Relaxed point defects in OsCa15O16 (P4/mmm)

Each is one defect in a periodic cell, named by the atoms that it adds and removes. Nearby atoms may have rearranged, and its site needn't be the most stable one. Unless it was free, the lattice is the bulk crystal's, which may come from another functional.

One O vacancy (Ca30O31Os2, charge +2), loosely relaxed in r2SCAN:
63
Lattice="6.7151 6.7151 0 -6.7151 6.7151 0 0 0 9.5018" pbc="T T T"
O -1.58 1.642 0.034
O 1.58 1.642 0.034
O -1.593 5.072 0.029
O 1.594 5.07 0.03
O 0 0.067 2.257
O -3.316 3.357 2.334
O 3.316 3.358 2.335
Ca -1.774 5.159 2.34
Ca 1.771 5.157 2.342
O -0.001 6.651 2.264
Ca -4.947 8.278 2.344
Ca 4.945 8.274 2.342
Ca -1.627 8.385 2.331
Ca 1.627 8.385 2.331
Ca -1.63 11.764 2.331
Ca 1.631 11.763 2.332
O -3.359 6.72 2.362
O 3.357 6.717 2.362
O 0 10.076 2.363
O -1.652 1.691 4.709
O 1.65 1.693 4.71
O -1.643 5.024 4.709
O 1.642 5.022 4.71
O -5.042 5.055 4.731
O 5.042 5.054 4.731
O -1.679 8.381 4.731
O 1.679 8.38 4.73
Ca -3.356 6.712 4.774
Ca 0 6.729 4.751
Ca 3.355 6.711 4.775
Ca -3.35 10.078 4.756
Ca 0.001 10.07 4.755
Ca 3.349 10.078 4.756
Ca -0.001 13.427 4.753
Ca 0 3.351 4.892
O 0.001 3.365 7.121
O -3.361 6.719 7.127
O 3.36 6.723 7.127
O -0.002 10.076 7.122
O 0.001 0.003 7.2
O -3.341 3.355 7.164
O 3.342 3.355 7.163
Ca -1.679 5.081 7.162
Ca 1.681 5.084 7.163
O 0 6.71 7.202
Ca -5.045 8.353 7.164
Ca -1.648 8.379 7.154
Ca 1.645 8.381 7.153
Ca 5.046 8.356 7.162
Ca -1.654 11.768 7.155
Ca 1.651 11.765 7.156
Ca 0 3.366 9.344
O -5.09 5.095 9.498
O 5.089 5.096 9.499
Os -6.715 6.714 9.489
Ca -3.358 6.713 9.47
Os 0.001 6.718 9.493
Ca 3.358 6.714 9.471
O -1.632 8.337 9.498
O 1.632 8.339 9.497
Ca -3.346 10.077 9.494
Ca -0.001 10.071 9.485
Ca 3.345 10.077 9.495

One O vacancy (Ca30O31Os2, charge +1, atomic moments summing to 0.2 μB), loosely relaxed in r2SCAN:
63
Lattice="6.7151 6.7151 0 -6.7151 6.7151 0 0 0 9.5018" pbc="T T T"
O -1.626 1.65 0.007
O 1.626 1.65 0.007
O -1.626 5.07 0.008
O 1.627 5.069 0.007
O -0.001 0.027 2.29
O -3.339 3.36 2.337
O 3.338 3.36 2.337
Ca -1.718 5.116 2.336
Ca 1.716 5.116 2.335
O -0.001 6.693 2.29
Ca -4.995 8.316 2.335
Ca 4.995 8.316 2.335
Ca -1.64 8.382 2.332
Ca 1.64 8.382 2.332
Ca -1.637 11.766 2.334
Ca 1.637 11.765 2.334
O -3.358 6.715 2.36
O 3.357 6.715 2.36
O 0 10.073 2.362
O -1.658 1.68 4.727
O 1.657 1.681 4.726
O -1.661 5.035 4.728
O 1.66 5.035 4.727
O 5.04 5.05 4.739
O -5.04 5.05 4.739
Ca -0.001 6.715 4.742
O -1.671 8.383 4.738
O 1.671 8.382 4.737
Ca -3.357 10.072 4.749
Ca 3.355 10.071 4.749
Ca 0 13.427 4.743
Ca -0.001 3.359 4.833
Ca -3.357 6.719 4.764
Ca 3.357 6.718 4.765
Ca 0.001 10.076 4.752
O 0 3.358 7.128
O -3.358 6.716 7.127
O 3.358 6.716 7.128
O -0.001 10.073 7.128
O 0 0.007 7.192
O -3.351 3.359 7.16
O 3.351 3.359 7.16
Ca -1.67 5.073 7.16
Ca 1.669 5.074 7.16
O 0 6.712 7.193
Ca -5.045 8.359 7.16
Ca -1.653 8.377 7.154
Ca 1.652 8.378 7.153
Ca 5.044 8.36 7.159
Ca -1.651 11.77 7.154
Ca 1.65 11.77 7.155
Ca 0 3.361 9.415
Os -0.001 0.006 9.494
Ca -3.36 3.361 9.499
Ca 3.361 3.359 9.499
O -5.079 5.084 9.497
O 5.077 5.084 9.497
Ca -3.358 6.717 9.479
Os 0.001 6.714 9.494
Ca 3.357 6.717 9.479
O -1.637 8.35 9.496
O 1.637 8.351 9.496
Ca -0.001 10.075 9.491

One Ca vacancy (Ca29O32Os2, charge -2), loosely relaxed in r2SCAN:
63
Lattice="6.7151 6.7151 0 -6.7151 6.7151 0 0 0 9.5018" pbc="T T T"
Ca 0.025 3.358 0.002
O 1.629 5.088 -0.001
Os -6.712 6.714 0.001
Os 0.002 6.714 -0.001
O -1.624 11.802 0.001
O -3.357 10.072 2.201
O -3.356 3.357 2.324
O -6.714 6.713 2.287
O 0.002 6.714 2.286
O -0.001 3.353 2.368
Ca 1.696 5.011 2.399
Ca -5.068 5.069 2.352
Ca -1.641 5.07 2.354
O -3.356 6.715 2.36
O 3.356 6.709 2.363
Ca -5.017 8.411 2.394
Ca -1.696 8.413 2.396
Ca 1.647 8.358 2.352
Ca 5.069 8.355 2.35
O 0.003 10.071 2.362
Ca -1.696 11.73 2.4
O -1.684 1.686 4.747
Ca -3.357 3.358 4.744
Ca 3.362 6.629 4.749
Ca 0.002 6.713 4.748
Ca -3.353 6.797 4.743
O -5.139 8.286 4.747
O -1.573 8.289 4.747
O 1.688 8.398 4.749
Ca -0.08 10.071 4.747
Ca -0.001 0.001 4.75
Ca 0.088 3.356 4.752
O -5.03 5.032 4.75
O -1.683 5.028 4.75
O 1.579 5.138 4.751
O -1.57 11.855 4.752
Ca -1.639 1.642 7.144
Ca 1.697 1.699 7.102
O 0.001 3.36 7.136
Ca 1.704 5.016 7.102
Ca 5.015 5.021 7.104
Ca -1.643 5.074 7.146
O -3.359 6.716 7.128
O 3.357 6.72 7.132
Ca -1.695 8.412 7.097
Ca 1.641 8.364 7.147
O -0.003 10.075 7.13
Ca 1.646 11.782 7.149
O -3.352 3.356 7.164
O -6.711 6.713 7.213
O 0.004 6.714 7.213
O -3.354 10.069 7.286
O -1.64 1.643 9.498
Ca -3.356 3.356 9.495
O -5.068 5.07 9.5
O -1.641 5.07 9.5
Ca -3.354 6.737 9.494
Ca 3.361 6.693 9.499
O -5.087 8.341 9.499
O -1.623 8.341 9.499
O 1.646 8.357 9.5
Ca -3.355 10.071 9.493
Ca -0.018 10.072 9.496

One Os vacancy (Ca30O32Os, charge -2), relaxed in r2SCAN:
63
Lattice="6.7151 6.7151 0 -6.7151 6.7151 0 0 0 9.5018" pbc="T T T"
Ca -1.632 1.638 2.304
Ca 1.634 1.636 2.304
Ca -5.079 5.082 2.303
Ca -1.667 5.05 2.326
Ca 1.668 5.052 2.326
Ca 5.079 5.082 2.303
O 0 6.717 2.307
Ca -1.666 8.383 2.326
Ca 1.666 8.384 2.326
O -3.357 3.358 2.376
O 0.002 3.371 2.372
O 3.357 3.358 2.377
O -3.348 6.717 2.371
O 3.349 6.719 2.37
O 0 10.065 2.37
O 0 0 2.51
Ca 0.001 0.002 4.748
O -1.694 1.694 4.748
O 1.694 1.695 4.747
Ca 0 3.341 4.75
Ca -3.357 3.359 4.748
Ca 3.358 3.36 4.749
O -5.023 5.022 4.747
O 5.023 5.023 4.747
O -1.66 5.056 4.749
O 1.66 5.056 4.748
Ca -3.376 6.715 4.749
Ca -0.001 6.717 4.748
Ca 3.375 6.715 4.748
O -1.662 8.377 4.748
O 1.661 8.376 4.749
Ca 0 10.089 4.748
O 0.002 0.001 6.986
O -3.357 3.357 7.119
O -0.001 3.366 7.127
O 3.359 3.359 7.12
O -3.347 6.715 7.127
O 3.346 6.715 7.126
O -0.001 10.064 7.126
Ca 1.636 1.635 7.192
Ca -1.666 5.049 7.171
Ca 1.665 5.047 7.171
Ca -5.079 5.08 7.192
Ca 5.081 5.083 7.19
O 0.001 6.715 7.189
Ca 5.079 8.348 7.192
Ca -1.666 8.381 7.17
Ca 1.665 8.383 7.172
O -1.788 1.789 9.499
O 1.788 1.789 9.499
Ca 0 3.31 9.501
Ca -3.358 3.359 9.498
Ca 3.358 3.359 9.499
O -4.927 4.929 9.498
O 4.929 4.928 9.498
O -1.616 5.1 9.5
O 1.617 5.1 9.499
Ca -3.405 6.717 9.5
Os 0.001 6.716 9.499
Ca 3.407 6.715 9.498
O -1.616 8.333 9.499
O 1.618 8.332 9.499
Ca 0.002 10.121 9.499

One interstitial O atom (Ca30O33Os2, charge -2), loosely relaxed in r2SCAN:
65
Lattice="6.7151 6.7151 0 -6.7151 6.7151 0 0 0 9.5018" pbc="T T T"
Ca -3.36 3.361 0
Ca -0.008 3.379 0.003
O 1.691 4.988 0.02
Ca -3.36 6.719 0.004
Ca 3.355 6.712 0.011
Ca 0.002 10.093 0.003
O -1.695 11.704 0.021
O -3.361 8.501 1.028
Ca -1.649 1.653 2.323
Ca -1.647 5.047 2.34
O 0.016 6.709 2.274
O 6.694 6.709 2.275
Ca -5.032 8.372 2.28
Ca -1.689 8.372 2.28
Ca 1.645 8.368 2.324
O 3.355 10.042 2.333
Ca 1.643 11.762 2.34
O -0.01 3.356 2.379
Ca 1.655 5.071 2.361
Ca 5.056 5.07 2.359
O 3.355 6.765 2.377
O 0.006 10.071 2.378
O -3.36 6.46 2.549
O 3.355 3.674 2.632
Ca -3.359 3.367 4.738
Ca 0.011 3.357 4.748
Ca -6.708 6.72 4.738
Ca -0.01 6.722 4.74
Ca 3.356 6.703 4.747
O 1.678 8.389 4.75
Ca -0.014 10.071 4.747
O 1.66 1.665 4.768
Ca 3.355 3.371 4.796
O -1.655 5.027 4.776
O 1.637 5.077 4.802
O 5.075 5.076 4.802
Ca -3.36 6.713 4.764
O -1.665 8.381 4.768
O 5.036 8.388 4.751
O 1.652 11.741 4.776
O -0.016 3.37 7.114
O -3.359 6.71 7.133
O 3.356 6.718 7.128
O 0.013 10.086 7.114
Ca -1.652 1.655 7.167
Ca 1.656 1.662 7.17
O -3.359 3.36 7.152
Ca -5.068 5.068 7.164
Ca -1.651 5.067 7.165
Ca 1.643 5.066 7.178
O 0.022 6.711 7.151
O 6.69 6.711 7.152
Ca -1.658 8.377 7.17
Ca 1.647 8.37 7.166
O -3.359 10.066 7.163
Ca -1.647 11.782 7.178
O 1.197 1.488 9.352
Os 0.15 6.643 9.45
O -1.202 8.202 9.354
Ca 3.355 3.499 9.475
O -1.611 5.074 9.49
Os 6.562 6.644 9.451
O 1.693 8.361 9.485
O 5.018 8.361 9.486
O 1.606 11.788 9.49

One interstitial O atom (Ca30O33Os2, charge -1, atomic moments summing to 1 μB), loosely relaxed in r2SCAN:
65
Lattice="6.7151 6.7151 0 -6.7151 6.7151 0 0 0 9.5018" pbc="T T T"
O 1.613 5.081 0.016
Ca -3.406 6.692 0.006
Ca 3.424 6.712 0.015
Ca 0 10.107 0.009
Ca 3.338 10.06 0
O -1.694 11.697 0.019
O -3.253 8.525 0.899
Ca -4.958 8.387 2.24
Ca -1.638 1.655 2.34
O 0.004 6.711 2.253
O 6.705 6.718 2.277
Ca -1.708 8.39 2.301
Ca 1.653 8.374 2.342
O 3.356 10.047 2.321
O 0.001 3.359 2.359
Ca -1.663 5.042 2.365
Ca 1.662 5.074 2.392
Ca 5.048 5.065 2.372
O 3.357 6.763 2.374
O 0.002 10.064 2.376
Ca 1.638 11.762 2.358
O -3.37 6.494 2.525
O 3.331 3.643 2.611
Ca 0.019 3.346 4.735
Ca -3.361 3.363 4.74
Ca -6.704 6.724 4.729
Ca -0.016 6.724 4.742
Ca 3.363 6.708 4.748
Ca -0.02 10.073 4.749
O -1.677 1.678 4.752
O 1.666 1.665 4.765
Ca 3.353 3.371 4.789
O -1.654 5.029 4.775
O 1.632 5.085 4.8
O 5.071 5.073 4.798
Ca -3.37 6.71 4.761
O -1.667 8.375 4.783
O 1.668 8.384 4.754
O 1.651 11.737 4.781
O -0.015 3.368 7.119
Ca 1.648 5.054 7.146
O -3.358 6.705 7.143
O 3.349 6.713 7.137
O 0.002 10.072 7.127
Ca 1.652 1.656 7.168
O -3.362 3.363 7.168
O 3.347 3.357 7.173
Ca -1.657 5.056 7.15
O 0.018 6.702 7.194
O 6.686 6.71 7.168
Ca -1.681 8.384 7.168
Ca 1.657 8.374 7.155
Ca 5.056 8.369 7.151
Ca -1.65 11.778 7.169
Ca 1.637 11.776 7.16
O 1.226 1.477 9.375
O -1.109 8.151 9.365
Ca -0.023 3.328 9.497
Ca 3.283 3.578 9.485
O -1.538 5.136 9.5
Os 0.113 6.643 9.468
Os 6.557 6.647 9.465
O 1.671 8.273 9.496
O 5.021 8.375 9.49
O 1.596 11.768 9.499

One interstitial Ca atom (Ca31O32Os2, charge +2), loosely relaxed in r2SCAN:
65
Lattice="6.7151 6.7151 0 -6.7151 6.7151 0 0 0 9.5018" pbc="T T T"
Ca -3.287 3.326 0.023
Ca 0.086 3.358 0.014
O -4.834 4.86 0.022
O -1.522 5.016 0.009
Os 0.022 6.712 0.001
O -1.522 8.41 0.009
O -4.835 8.562 0.022
Ca -3.289 10.097 0.022
Ca 0.086 10.066 0.014
Ca -5.564 6.711 0.756
O -3.418 6.713 2.308
O 0.009 6.713 2.294
O 3.379 6.711 2.302
Ca -1.619 1.634 2.428
O -3.285 3.297 2.384
O 0.032 3.335 2.382
Ca -1.616 5.033 2.362
Ca 1.67 5.072 2.351
Ca -1.615 8.392 2.363
Ca 1.671 8.352 2.351
O -3.285 10.128 2.383
O 0.033 10.089 2.382
Ca -1.618 11.79 2.428
Ca 1.789 1.845 2.569
O -6.651 6.712 2.604
Ca 1.79 11.579 2.57
O 1.662 5.027 4.735
O 5.041 5.05 4.743
Ca 0.006 6.713 4.748
Ca 3.315 6.714 4.709
O 1.662 8.4 4.735
O 5.042 8.376 4.744
Ca -3.337 3.342 4.772
Ca 0.002 3.365 4.776
O -5.008 5.021 4.839
O -1.663 5.044 4.752
Ca -6.681 6.712 4.815
Ca -3.33 6.712 4.791
O -5.008 8.403 4.838
O -1.664 8.382 4.753
Ca -3.338 10.084 4.771
Ca 0 10.061 4.777
Ca 4.901 4.97 6.984
Ca 4.9 8.455 6.985
O -0.028 3.293 7.146
Ca -1.63 5.033 7.149
Ca 1.61 5.039 7.133
O 3.239 6.712 7.051
Ca -1.631 8.392 7.15
Ca 1.612 8.385 7.134
O -0.028 10.13 7.147
O 3.354 3.356 7.155
Ca -4.978 5.006 7.194
O -3.329 6.712 7.168
O -0.014 6.713 7.21
O 6.695 6.712 7.207
Ca -4.977 8.418 7.194
O 3.354 10.07 7.156
Os 5.811 6.712 8.905
O 1.588 5.059 9.496
O 5.037 5.073 9.489
Ca -2.975 6.713 9.462
Ca 3.076 6.712 9.453
O 5.038 8.349 9.489
O 1.589 8.365 9.496

One interstitial Ca atom (Ca31O32Os2, charge +1, atomic moments summing to 0.8 μB), relaxed in r2SCAN:
65
Lattice="6.7151 6.7151 0 -6.7151 6.7151 0 0 0 9.5018" pbc="T T T"
Ca 0.079 3.342 0.018
Ca -3.31 3.355 0.026
O -4.836 4.875 0.026
O -1.517 5.031 0.014
Os 0.025 6.71 0.003
O -1.51 8.393 0.009
O -4.783 8.562 0.043
Ca -3.267 10.112 0.009
O -1.732 1.792 0.053
Ca -5.62 6.719 0.729
Ca 1.678 5.064 2.348
O -3.38 6.711 2.338
O 0.015 6.712 2.302
O 3.371 6.71 2.308
Ca 1.675 8.362 2.342
Ca -1.614 1.639 2.418
O -3.294 3.312 2.405
O 0.051 3.335 2.395
Ca -1.61 5.027 2.363
Ca -1.608 8.401 2.358
O -3.279 10.128 2.391
O 0.042 10.094 2.376
Ca -1.609 11.806 2.369
Ca 1.808 1.826 2.566
O -6.621 6.712 2.644
Ca 1.791 11.607 2.564
O 1.659 5.026 4.732
O 5.036 5.036 4.724
Ca 3.33 6.7 4.71
O 1.663 8.388 4.726
O 5.038 8.379 4.739
Ca 0.011 3.352 4.775
O -4.991 5.01 4.831
O -1.657 5.036 4.759
Ca -6.686 6.699 4.842
Ca -3.329 6.71 4.804
Ca 0.007 6.711 4.754
O -4.997 8.403 4.842
O -1.659 8.379 4.751
Ca -3.33 10.089 4.779
Ca 0.003 10.068 4.768
Ca 3.373 10.052 4.773
Ca 4.95 4.99 7.035
O 3.221 6.703 7.03
Ca 4.909 8.447 6.988
O -0.027 3.306 7.137
Ca 1.624 5.026 7.136
Ca 1.617 8.374 7.134
O -3.371 10.052 7.137
O -0.012 10.071 7.116
O 3.349 10.071 7.144
Ca -1.639 5.033 7.161
O -3.336 6.705 7.179
O -0.015 6.701 7.207
Ca -5.024 8.386 7.213
Ca -1.64 8.385 7.152
Ca 1.697 11.722 7.195
O -0.054 13.312 7.157
Os 5.75 6.855 8.965
Ca 3.074 6.706 9.445
O -1.655 11.708 9.385
O 1.59 5.049 9.496
Ca -2.989 6.72 9.484
O 1.587 8.369 9.493
Ca 0.068 10.09 9.491

One interstitial Os atom (Ca30O32Os3, charge +2), loosely relaxed in r2SCAN:
65
Lattice="6.7151 6.7151 0 -6.7151 6.7151 0 0 0 9.5018" pbc="T T T"
Ca 0.035 3.268 0.02
O -1.463 4.968 0.017
O 1.543 5.025 0.019
O 4.85 5.206 0.03
Os 0.047 6.712 0.02
O 4.849 8.219 0.03
O 1.543 8.399 0.019
O -1.464 8.456 0.016
Ca 0.035 10.156 0.022
Ca 3.424 3.428 0.062
Os -5.474 6.712 0.14
Ca 3.086 6.712 0.05
Ca 3.423 9.997 0.062
O -4.755 4.942 0.153
O -4.754 8.482 0.153
O -3.335 6.712 2.315
O 0.01 6.712 2.296
O -3.324 3.333 2.394
O 0.019 3.308 2.379
Ca -1.62 5.011 2.383
Ca 1.656 5.036 2.382
Ca 5.061 5.1 2.415
O 3.313 6.713 2.406
Ca 5.061 8.326 2.414
Ca -1.62 8.413 2.383
Ca 1.655 8.389 2.382
O -3.325 10.092 2.394
O 0.018 10.117 2.38
Ca -5 5.015 2.529
Ca -4.999 8.41 2.529
O -6.697 6.713 2.602
Ca -3.359 3.364 4.74
Ca -3.359 10.059 4.74
Ca 0.017 3.345 4.767
O -1.639 5.028 4.766
O 1.666 5.027 4.78
O 5.011 5.013 4.754
O -5 5.051 4.841
Ca -3.295 6.714 4.782
Ca 0.019 6.712 4.755
Ca 3.329 6.713 4.753
O -5.002 8.374 4.841
O -1.638 8.397 4.765
O 1.665 8.398 4.779
O 5.012 8.411 4.753
Ca 0.018 10.082 4.768
Ca -0.002 13.427 4.758
Ca 4.898 4.898 6.993
O 6.467 6.712 6.985
Ca 4.899 8.527 6.992
Ca -1.596 5.034 7.145
O -3.224 6.712 7.131
Ca -1.596 8.39 7.144
O 0.011 3.288 7.162
O -3.379 3.398 7.188
Ca -4.961 5.049 7.16
Ca 1.641 5.032 7.168
O 0.034 6.712 7.237
O 3.356 6.713 7.166
Ca -4.959 8.375 7.159
Ca 1.64 8.392 7.166
O -3.378 10.027 7.188
O 0.01 10.136 7.163
Os 6.048 6.712 8.801
Ca -2.803 6.712 9.484

One interstitial Os atom (Ca30O32Os3, charge +1, atomic moments summing to 0.9 μB), loosely relaxed in r2SCAN:
65
Lattice="6.7151 6.7151 0 -6.7151 6.7151 0 0 0 9.5018" pbc="T T T"
Ca 0.039 3.217 0.016
O -1.451 4.953 0.016
O 1.539 5.02 0.02
O 4.821 5.165 0.035
Os 0.049 6.712 0.019
Ca 3.091 6.713 0.049
O 4.821 8.26 0.036
O 1.538 8.405 0.021
O -1.452 8.47 0.016
Ca 0.037 10.207 0.016
Ca 3.424 3.425 0.054
O -4.727 4.91 0.144
Os -5.44 6.712 0.112
O -4.726 8.514 0.145
Ca 3.423 9.999 0.054
O -3.311 6.713 2.317
O 0.01 6.712 2.305
O -3.331 3.338 2.398
O 0.014 3.303 2.381
Ca -1.618 5.006 2.377
Ca 1.65 5.028 2.375
Ca 5.049 5.101 2.407
O 3.3 6.714 2.401
Ca 5.05 8.325 2.408
Ca -1.618 8.419 2.378
Ca 1.648 8.397 2.376
O -3.331 10.086 2.398
O 0.013 10.123 2.381
Ca -5.015 5.034 2.497
Ca -5.015 8.392 2.497
O 6.693 6.712 2.616
Ca 0.015 3.334 4.767
Ca -3.361 3.369 4.752
O -1.634 5.031 4.762
O 1.66 5.029 4.777
O 5.005 5.014 4.756
O -5.008 5.057 4.831
Ca -3.303 6.712 4.776
Ca 0.018 6.713 4.76
Ca 3.331 6.713 4.756
Ca 6.705 6.713 4.778
O -5.006 8.367 4.831
O -1.636 8.394 4.763
O 1.66 8.397 4.777
O 5.005 8.412 4.756
Ca -3.361 10.058 4.752
Ca 0.014 10.09 4.767
Ca -1.785 1.793 7.024
O 6.475 6.712 6.982
Ca -1.786 11.632 7.023
Ca -1.596 5.026 7.148
O -3.213 6.711 7.127
Ca -1.597 8.398 7.149
O 0.017 3.299 7.154
O -3.374 3.394 7.179
Ca 1.644 5.027 7.173
Ca -4.978 5.067 7.173
O 0.036 6.712 7.229
O 3.346 6.712 7.166
Ca -4.978 8.357 7.173
Ca 1.644 8.397 7.174
O -3.374 10.03 7.179
O 0.016 10.124 7.154
Os 6.064 6.713 8.863
Ca -2.777 6.711 9.475

O in place of one Ca atom (Ca29O33Os2, charge -2, atomic moments summing to 1.9 μB), loosely relaxed in r2SCAN:
64
Lattice="6.7151 6.7151 0 -6.7151 6.7151 0 0 0 9.5018" pbc="T T T"
O -1.542 3.334 0.012
O 5.233 7.584 0.005
Ca -1.526 1.851 2.002
Ca -1.516 4.852 1.978
Ca 1.639 1.681 2.328
Ca 1.643 5.032 2.33
Ca 5.061 5.088 2.33
O -6.683 6.694 2.267
O 0.027 6.729 2.263
Ca -1.652 8.343 2.334
O -3.351 10.07 2.313
Ca -5.01 5.063 2.381
O -3.346 6.717 2.352
O 3.362 6.711 2.354
Ca 1.701 8.366 2.382
O 0.016 10.072 2.366
O 3.311 10.073 2.371
O 0.133 3.358 2.535
Ca -0.008 0.061 4.746
O -1.641 1.671 4.729
Ca -3.256 3.357 4.747
Ca -0.014 3.355 4.747
Ca 3.351 3.36 4.748
O -5.045 5.05 4.746
O 1.729 5.081 4.746
Ca -3.298 6.664 4.746
Ca -0.005 6.657 4.745
Ca 3.419 6.766 4.749
O -4.985 8.35 4.746
O -1.649 8.389 4.745
O 1.671 8.381 4.746
Ca 0.017 10.073 4.748
O -1.648 11.757 4.747
O -1.64 5.046 4.777
O 0.13 3.36 6.959
Ca -5.014 5.065 7.112
O -3.349 6.719 7.139
O 3.362 6.713 7.143
Ca 1.703 8.367 7.112
O 0.016 10.075 7.13
O 3.314 10.073 7.127
Ca 1.642 1.683 7.161
Ca 1.637 5.033 7.165
Ca 5.06 5.091 7.161
O -6.684 6.7 7.228
O 0.029 6.735 7.22
Ca -1.652 8.347 7.157
O -3.352 10.072 7.182
Ca -1.513 1.865 7.52
Ca -1.536 4.878 7.456
Ca 3.261 3.357 9.499
O -5.016 5.068 9.496
O 1.55 5.293 9.497
O -1.483 5.813 9.476
Ca 3.306 6.658 9.499
Ca -3.398 6.77 9.498
Os 0.126 6.868 9.491
O -5.16 8.131 9.496
O 1.691 8.361 9.499
O -1.634 8.474 9.496
Ca -0.015 10.072 9.499
Ca 3.135 10.074 9.497
O -1.647 11.651 9.497
Os 0.137 13.271 9.498

O in place of one Ca atom (Ca29O33Os2, charge -4), loosely relaxed in r2SCAN:
64
Lattice="6.7151 6.7151 0 -6.7151 6.7151 0 0 0 9.5018" pbc="T T T"
O -1.6 5.907 0.02
O 5.117 7.525 0.029
Ca 3.232 10.07 0.001
Os 0.114 13.185 0
Ca -1.489 1.841 1.939
Ca -1.485 4.868 1.923
Ca 1.629 1.678 2.304
Ca 1.632 5.036 2.304
Ca 5.053 5.095 2.292
O 0.029 6.755 2.289
Ca -1.661 8.333 2.293
O -3.355 10.072 2.338
O 0.027 13.387 2.29
Ca -5.009 5.058 2.352
O -3.386 6.741 2.378
O 3.33 6.691 2.379
Ca 1.704 8.371 2.353
O 0.016 10.073 2.386
O 3.343 10.072 2.364
O 0.14 3.358 2.537
Ca -0.011 0.047 4.743
O -1.637 1.656 4.689
Ca -3.23 3.356 4.747
Ca -0.029 3.357 4.739
Ca 3.344 3.357 4.742
O -5.035 5.037 4.747
O -1.638 5.056 4.7
O 1.716 5.08 4.745
Ca -3.3 6.665 4.743
Ca -0.012 6.665 4.744
Ca 3.416 6.763 4.744
O -4.999 8.349 4.746
O -1.653 8.391 4.747
O 1.679 8.391 4.747
Ca 0.015 10.071 4.749
O -1.653 11.752 4.747
O 0.138 3.355 6.936
Ca -5.007 5.056 7.14
O -3.377 6.734 7.115
O 3.339 6.692 7.116
Ca 1.711 8.372 7.141
O -3.353 10.071 7.149
O 0.017 10.071 7.11
O 3.351 10.071 7.124
Ca 1.637 1.678 7.179
Ca 1.635 5.032 7.179
Ca 5.058 5.094 7.195
O 0.03 6.751 7.206
Ca -1.658 8.332 7.197
O 0.029 13.393 7.207
Ca -1.465 1.852 7.629
Ca -1.468 4.862 7.62
O -1.423 3.36 9.476
Ca 3.218 3.357 9.494
O -4.933 5 9.493
O 1.585 5.176 9.493
Ca 3.213 6.654 9.497
Ca -3.503 6.774 9.496
Os 0.112 6.957 9.5
O -5.13 8.254 9.492
O 1.783 8.427 9.495
O -1.668 8.524 9.496
Ca 0.017 10.073 9.498
O -1.668 11.623 9.495

O in place of one Ca atom (Ca29O33Os2, charge -1, atomic moments summing to 1 μB), loosely relaxed in r2SCAN:
64
Lattice="6.7151 6.7151 0 -6.7151 6.7151 0 0 0 9.5018" pbc="T T T"
O -1.587 3.258 0.01
O 5.293 7.597 0.004
Ca -1.556 1.863 2.033
Ca -1.521 4.871 2.017
O -6.657 6.674 2.175
Ca 1.653 1.693 2.334
Ca 1.644 5.037 2.334
Ca 5.053 5.068 2.344
O -3.349 6.707 2.347
O 0.031 6.727 2.259
O 3.39 6.728 2.343
Ca -1.652 8.339 2.339
O -3.35 10.074 2.307
Ca -4.989 5.039 2.426
Ca 1.7 8.363 2.382
O 0.019 10.075 2.362
O 3.307 10.082 2.371
O 0.126 3.35 2.532
Ca -0.01 0.052 4.745
O -1.624 1.665 4.731
Ca -3.254 3.343 4.745
Ca -0.004 3.366 4.745
Ca 3.345 3.356 4.746
O -5.049 5.061 4.747
O 1.735 5.083 4.747
Ca -3.284 6.675 4.743
Ca -0.006 6.662 4.743
Ca 3.418 6.765 4.749
O -4.999 8.336 4.747
O -1.651 8.397 4.746
O 1.679 8.382 4.747
Ca 0.02 10.062 4.747
O -1.64 11.761 4.748
O -1.645 5.038 4.769
O 0.122 3.354 6.959
Ca -4.993 5.042 7.068
O -3.352 6.71 7.14
Ca 1.702 8.365 7.113
O 0.019 10.078 7.132
O 3.309 10.085 7.125
Ca 1.655 1.695 7.157
Ca 1.639 5.038 7.163
Ca 5.053 5.072 7.152
O 0.032 6.734 7.224
O 3.392 6.731 7.153
Ca -1.653 8.345 7.154
O -3.351 10.076 7.186
O -6.659 6.68 7.325
Ca -1.539 4.898 7.417
Ca -1.544 1.882 7.49
Ca 3.248 3.368 9.497
O -5.095 5.143 9.498
O 1.57 5.299 9.498
O -1.474 5.749 9.476
Ca 3.308 6.677 9.499
Ca -3.362 6.783 9.496
Os 0.114 6.849 9.491
O -5.165 8.105 9.497
O 1.681 8.369 9.499
O -1.634 8.461 9.497
Ca -0.031 10.057 9.498
Ca 3.09 10.123 9.497
O -1.627 11.682 9.499
Os 0.102 13.277 9.5

O in place of one Ca atom (Ca29O33Os2, charge -3, atomic moments summing to 1 μB), loosely relaxed in r2SCAN:
64
Lattice="6.7151 6.7151 0 -6.7151 6.7151 0 0 0 9.5018" pbc="T T T"
O -1.525 5.834 0.008
O 5.188 7.6 0.016
Ca 3.188 10.069 0
Ca -1.511 1.836 1.998
Ca -1.506 4.871 1.985
Ca 1.632 1.677 2.31
O 3.357 3.356 2.328
Ca 1.634 5.036 2.312
Ca 5.056 5.086 2.312
O 0.027 6.746 2.281
Ca -1.659 8.342 2.313
O 0.027 13.395 2.283
Ca -5.011 5.057 2.361
O -3.364 6.725 2.366
O 3.35 6.703 2.368
Ca 1.702 8.371 2.362
O 0.013 10.072 2.375
O 3.336 10.071 2.366
O 0.133 3.357 2.534
Ca -0.004 0.053 4.745
O -1.637 1.664 4.708
Ca -3.248 3.357 4.748
Ca -0.015 3.356 4.74
Ca 3.352 3.357 4.746
O -5.041 5.04 4.747
O -1.637 5.048 4.72
O 1.725 5.079 4.744
Ca -3.301 6.661 4.746
Ca -0.005 6.66 4.746
Ca 3.414 6.767 4.747
O -4.989 8.349 4.744
O -1.651 8.385 4.747
O 1.674 8.387 4.747
Ca 0.013 10.072 4.747
O -1.651 11.758 4.747
O 0.135 3.356 6.94
Ca -5.009 5.057 7.133
O -3.358 6.722 7.127
O 3.357 6.705 7.128
Ca 1.707 8.372 7.133
O 0.015 10.071 7.118
O 3.339 10.071 7.123
Ca 1.638 1.677 7.174
O 3.358 3.357 7.166
Ca 1.636 5.036 7.174
Ca 5.058 5.086 7.178
O 0.028 6.744 7.213
Ca -1.657 8.342 7.179
O 0.028 13.401 7.213
Ca -1.492 1.849 7.545
Ca -1.497 4.867 7.534
O -1.464 3.362 9.475
Ca 3.223 3.356 9.498
O -4.968 5.027 9.495
O 1.565 5.251 9.494
Ca 3.276 6.662 9.498
Ca -3.442 6.766 9.498
Os 0.113 6.919 9.499
O -5.147 8.181 9.493
O 1.743 8.398 9.497
O -1.672 8.498 9.497
Ca -0.007 10.075 9.497
O -1.675 11.648 9.497
Os 0.113 13.223 9.5
